Relaxed structures: P-3m1 La2O3(01-11) on P63/mmc MoSe2(0001)

3 cells of La2O3(01-11) on 8 of MoSe2(0001), with [1-101] along [5-4-10]; the film is strained by −2.6% and −4.9% in the plane and +5.2% along its normal. The learned potential PET-MAD placed the film on the substrate, for up to three pairs of terminations. DFT then relaxed up to 6 Å on each side of the interface, with the rest of the substrate held and the rest of the film rigid, and the same atoms of each slab alone.

The interface (42 La, 32 Mo, 63 O and 64 Se atoms), relaxed in r2SCAN+rVV10:
201
Lattice="-1.655 8.5995 0 -8.2749 -2.8665 0 0 0 60.48" pbc="T T F"
Se -6.615 -1.911 7.2
Se -8.27 0.955 7.2
Se -4.96 0.955 7.2
Se -1.65 0.955 7.2
Se -6.615 3.822 7.2
Se -3.305 3.822 7.2
Se -4.96 6.688 7.2
Se -1.65 6.688 7.2
Mo -8.272 -0.956 8.855
Mo -4.962 -0.956 8.855
Mo -6.617 1.91 8.855
Mo -3.307 1.91 8.855
Mo -8.272 4.777 8.855
Mo -4.962 4.777 8.855
Mo -1.652 4.777 8.855
Mo -3.307 7.643 8.855
Se -6.617 -1.912 10.504
Se -8.273 0.954 10.504
Se -4.963 0.954 10.504
Se -1.653 0.954 10.504
Se -6.617 3.821 10.504
Se -3.308 3.821 10.504
Se -4.963 6.687 10.504
Se -1.653 6.687 10.504
Se -8.275 -0.956 13.789
Se -4.965 -0.956 13.789
Se -6.62 1.911 13.789
Se -3.31 1.911 13.789
Se -8.275 4.777 13.789
Se -4.965 4.777 13.789
Se -1.655 4.778 13.789
Se -3.31 7.644 13.789
Mo -6.62 -1.911 15.448
Mo -8.275 0.956 15.448
Mo -4.965 0.956 15.448
Mo -1.655 0.956 15.448
Mo -6.62 3.822 15.448
Mo -3.31 3.822 15.448
Mo -4.965 6.689 15.448
Mo -1.655 6.689 15.448
Se -8.275 -0.956 17.107
Se -4.965 -0.956 17.107
Se -6.62 1.911 17.107
Se -3.31 1.911 17.107
Se -8.275 4.777 17.107
Se -4.965 4.777 17.107
Se -1.655 4.778 17.107
Se -3.31 7.644 17.107
Se -6.62 -1.911 20.351
Se -8.275 0.956 20.351
Se -4.965 0.956 20.351
Se -1.655 0.956 20.351
Se -6.62 3.822 20.351
Se -3.31 3.822 20.351
Se -4.965 6.689 20.351
Se -1.655 6.689 20.351
Mo -8.275 -0.956 22.011
Mo -4.965 -0.956 22.011
Mo -6.62 1.911 22.011
Mo -3.31 1.911 22.011
Mo -8.275 4.777 22.011
Mo -4.965 4.777 22.011
Mo -1.655 4.778 22.011
Mo -3.31 7.644 22.011
Se -6.62 -1.911 23.67
Se -8.275 0.956 23.67
Se -4.965 0.956 23.67
Se -1.655 0.956 23.67
Se -6.62 3.822 23.67
Se -3.31 3.822 23.67
Se -4.965 6.689 23.67
Se -1.655 6.689 23.67
Se -4.949 -0.96 26.891
Se -8.255 -0.94 26.904
Se -6.598 1.917 26.892
Se -3.285 1.925 26.888
Se -8.259 4.78 26.911
Se -4.944 4.786 26.899
Se -1.628 4.794 26.905
Se -3.292 7.653 26.902
Mo -4.937 0.954 28.538
Mo -3.284 3.836 28.549
Mo -6.604 -1.901 28.557
Mo -8.25 0.97 28.562
Mo -1.64 0.972 28.55
Mo -6.59 3.823 28.556
Mo -4.954 6.698 28.555
Mo -1.644 6.697 28.571
Se -4.954 -0.952 30.213
Se -8.258 -0.942 30.226
Se -6.571 1.908 30.189
Se -3.296 1.93 30.202
Se -8.25 4.784 30.21
Se -4.936 4.782 30.221
Se -1.634 4.786 30.228
Se -3.307 7.663 30.2
O -3.937 0.302 32.869
O -7.284 2.214 32.927
O -2.275 6.973 32.895
La -1.701 0.353 33.56
La -5.017 2.263 33.574
La -8.333 4.175 33.611
O -7.411 -1.907 33.949
O -2.463 2.876 33.918
O -5.774 4.79 33.956
La -4.921 -1.397 34.06
La -8.245 0.508 34.099
La -3.269 5.284 34.07
O -6.013 0.525 34.817
O -4.359 7.22 34.811
O -1.077 5.289 34.858
O -1.444 0.817 35.882
O -4.749 2.716 35.888
O -8.07 4.621 35.929
La -7.494 -2.028 36.652
La -2.53 2.756 36.65
La -5.837 4.661 36.652
O -4.965 -1.474 36.762
O -8.271 0.434 36.774
O -3.325 5.216 36.787
La -5.767 0.956 37.114
La -9.083 2.867 37.142
La -4.116 7.65 37.108
O -3.546 0.987 37.908
O -6.853 2.887 37.915
O -1.902 7.676 37.914
O -7.185 -1.485 39.009
O -2.22 3.293 39.009
O -5.53 5.204 39.009
La -4.966 -1.48 39.808
La -8.276 0.431 39.808
La -3.311 5.208 39.808
O -5.766 0.965 40.01
O -9.076 2.876 40.01
O -4.111 7.653 40.01
La -3.254 1.498 40.2
La -6.564 3.409 40.2
La -1.599 8.186 40.2
O -1.036 1.5 41.005
O -4.346 3.411 41.005
O -7.656 5.322 41.005
O -4.741 -1.074 42.131
O -8.051 0.837 42.131
O -3.086 5.614 42.131
La -5.833 0.841 42.93
La -9.143 2.752 42.93
La -4.178 7.53 42.93
O -3.322 1.375 43.132
O -6.632 3.286 43.132
O -1.667 8.063 43.132
La -0.81 1.908 43.321
La -4.12 3.819 43.321
La -7.43 5.73 43.321
O -6.868 -0.957 44.126
O -1.903 3.821 44.126
O -5.213 5.732 44.126
O -2.298 -0.664 45.252
O -5.608 1.247 45.252
O -8.918 3.158 45.252
La -3.389 1.251 46.051
La -6.699 3.162 46.051
La -1.734 7.94 46.051
O -0.879 1.785 46.253
O -4.189 3.696 46.253
O -7.499 5.607 46.253
La -6.642 -0.549 46.443
La -1.677 4.229 46.443
La -4.987 6.14 46.443
O -4.425 -0.547 47.248
O -7.734 1.364 47.248
O -2.769 6.142 47.248
O -3.119 1.723 48.341
O -6.429 3.634 48.341
O -9.739 5.545 48.341
La -0.897 1.751 49.105
La -4.207 3.662 49.105
La -7.517 5.573 49.105
O -6.664 -0.595 49.464
O -1.699 4.182 49.464
O -5.009 6.093 49.464
La -4.139 -0.044 49.592
La -7.449 1.867 49.592
La -2.484 6.644 49.592
O -1.91 -0.005 50.325
O -5.22 1.906 50.325
O -8.53 3.817 50.325
O -0.662 2.152 51.389
O -3.972 4.063 51.389
O -7.282 5.974 51.389
La -6.727 -0.705 52.131
La -1.762 4.073 52.131
La -5.072 5.984 52.131
O -4.231 -0.2 52.283
O -7.541 1.711 52.283
O -2.576 6.489 52.283
La -1.662 0.424 52.654
La -4.972 2.335 52.654
La -8.282 4.246 52.654
O -7.694 -2.381 53.33
O -2.729 2.396 53.33
O -6.039 4.307 53.33

The strained slab of P-3m1 La2O3(01-11) alone (42 La and 63 O atoms), relaxed in r2SCAN+rVV10:
105
Lattice="-1.655 8.5995 0 -8.2749 -2.8665 0 0 0 33.6" pbc="T T F"
O -3.95 0.27 6.566
O -7.26 2.181 6.565
O -2.295 6.958 6.566
La -1.716 0.317 7.256
La -5.026 2.228 7.256
La -8.336 4.139 7.256
O -7.42 -1.919 7.605
O -2.456 2.859 7.605
O -5.766 4.77 7.606
La -4.923 -1.415 7.773
La -8.233 0.496 7.772
La -3.268 5.273 7.772
O -6.023 0.503 8.518
O -1.057 5.28 8.518
O -4.367 7.191 8.518
O -1.449 0.779 9.579
O -4.759 2.691 9.579
O -8.069 4.601 9.579
La -7.502 -2.06 10.328
La -2.537 2.718 10.328
La -5.847 4.629 10.328
O -4.974 -1.504 10.459
O -8.284 0.407 10.46
O -3.318 5.185 10.46
La -5.776 0.928 10.808
La -9.086 2.839 10.808
La -4.121 7.616 10.808
O -3.557 0.95 11.591
O -6.867 2.861 11.591
O -1.902 7.638 11.591
O -7.204 -1.538 12.687
O -2.239 3.239 12.687
O -5.549 5.15 12.687
La -4.986 -1.534 13.486
La -8.296 0.377 13.486
La -3.331 5.155 13.486
O -5.785 0.911 13.688
O -9.095 2.822 13.688
O -4.13 7.6 13.688
La -3.273 1.444 13.877
La -6.583 3.355 13.877
La -1.618 8.132 13.877
O -1.056 1.446 14.683
O -4.366 3.357 14.683
O -7.676 5.268 14.683
O -4.761 -1.128 15.808
O -8.071 0.783 15.808
O -3.106 5.561 15.808
La -5.852 0.787 16.607
La -9.162 2.698 16.607
La -4.198 7.476 16.607
O -3.342 1.321 16.809
O -6.652 3.232 16.809
O -1.687 8.01 16.809
La -0.83 1.854 16.999
La -4.14 3.765 16.999
La -7.45 5.676 16.999
O -6.888 -1.01 17.804
O -1.923 3.767 17.804
O -5.233 5.678 17.804
O -2.317 -0.718 18.93
O -5.627 1.193 18.93
O -8.937 3.104 18.93
La -3.409 1.198 19.729
La -6.719 3.109 19.729
La -1.754 7.886 19.729
O -0.898 1.731 19.931
O -4.208 3.642 19.931
O -7.518 5.553 19.931
La -6.661 -0.602 20.12
La -1.696 4.175 20.12
La -5.006 6.086 20.12
O -4.444 -0.6 20.925
O -7.754 1.311 20.925
O -2.789 6.088 20.925
O -3.139 1.669 22.018
O -6.449 3.58 22.018
O -9.759 5.491 22.018
La -0.916 1.697 22.783
La -4.226 3.608 22.783
La -7.536 5.519 22.783
O -6.684 -0.649 23.141
O -1.719 4.128 23.141
O -5.029 6.039 23.141
La -4.159 -0.098 23.269
La -7.469 1.813 23.269
La -2.504 6.59 23.269
O -1.929 -0.059 24.002
O -5.239 1.852 24.002
O -8.549 3.763 24.002
O -0.682 2.099 25.066
O -3.992 4.01 25.066
O -7.302 5.921 25.066
La -6.746 -0.758 25.808
La -1.781 4.019 25.808
La -5.091 5.93 25.808
O -4.251 -0.253 25.96
O -7.561 1.658 25.96
O -2.596 6.435 25.96
La -1.682 0.371 26.331
La -4.992 2.282 26.331
La -8.302 4.193 26.331
O -7.714 -2.435 27.007
O -2.749 2.343 27.007
O -6.059 4.254 27.007
